Relaxed crystal structures

Cs6Ni5F16 (Cmce), relaxed in r2SCAN+U:
{"group": "Cmce", "cell": {"a": 6.186, "b": 14.548, "c": 21.438}, "sites": [["Cs", "8f", 0, 0.0753, 0.322], ["Cs", "8f", 0, 0.1273, 0.8366], ["Cs", "8f", 0, 0.1473, 0.5202], ["Ni", "4a", 0, 0, 0], ["Ni", "8f", 0, 0.1206, 0.0915], ["Ni", "8f", 0, 0.2379, 0.1886], ["F", "8e", 0.25, 0.2339, 0.25], ["F", "8f", 0, 0.0955, 0.1832], ["F", "8f", 0, 0.129, 0.6843], ["F", "8f", 0, 0.139, 0.998], ["F", "16g", 0.2121, 0.2184, 0.1146], ["F", "16g", 0.2147, 0.0204, 0.0687]]}

NiF2 (P42/mnm), relaxed in r2SCAN+U:
{"group": "P4_2/mnm", "cell": {"a": 4.663, "c": 3.073}, "sites": [["Ni", "2a", 0, 0, 0], ["F", "4f", 0.303, 0.303, 0]]}

Cs7Ni4F15 (P21/c), relaxed in r2SCAN+U:
{"group": "P2_1/c", "cell": {"a": 7.873, "b": 10.876, "c": 11.466, "beta": 92.79}, "sites": [["Cs", "2a", 0, 0, 0], ["Cs", "4e", 0.1625, 0.1542, 0.3036], ["Cs", "4e", 0.3305, 0.0045, 0.6678], ["Cs", "4e", 0.4973, 0.1805, 0.0275], ["Ni", "4e", 0.0768, 0.6623, 0.9296], ["Ni", "4e", 0.2575, 0.6729, 0.7299], ["F", "2c", 0, 0, 0.5], ["F", "4e", 0.0216, 0.6021, 0.7614], ["F", "4e", 0.1478, 0.2357, 0.5554], ["F", "4e", 0.1676, 0.7353, 0.0834], ["F", "4e", 0.1698, 0.691, 0.337], ["F", "4e", 0.3099, 0.5928, 0.8941], ["F", "4e", 0.3308, 0.5272, 0.6439], ["F", "4e", 0.4843, 0.7485, 0.7229]]}

Cs4Ni3F10 (Cmce), relaxed in r2SCAN+U:
{"group": "Cmce", "cell": {"a": 6.146, "b": 14.472, "c": 13.717}, "sites": [["Cs", "8f", 0, 0.0467, 0.3609], ["Cs", "8f", 0, 0.2457, 0.1123], ["Ni", "4a", 0, 0, 0], ["Ni", "8f", 0, 0.1172, 0.8461], ["F", "8e", 0.25, 0.3883, 0.25], ["F", "8f", 0, 0.0264, 0.1437], ["F", "8f", 0, 0.2489, 0.3507], ["F", "16g", 0.2135, 0.0987, 0.9612]]}

Cs2Ni3F8 (C2/m), relaxed in r2SCAN+U:
{"group": "C2/m", "cell": {"a": 13.901, "b": 6.248, "c": 5.392, "beta": 107.94}, "sites": [["Cs", "4i", 0.2735, 0, 0.8141], ["Ni", "2a", 0, 0, 0], ["Ni", "4h", 0, 0.2547, 0.5], ["F", "4i", 0.0796, 0, 0.3959], ["F", "4i", 0.4111, 0, 0.5293], ["F", "8j", 0.0786, 0.219, 0.8752]]}
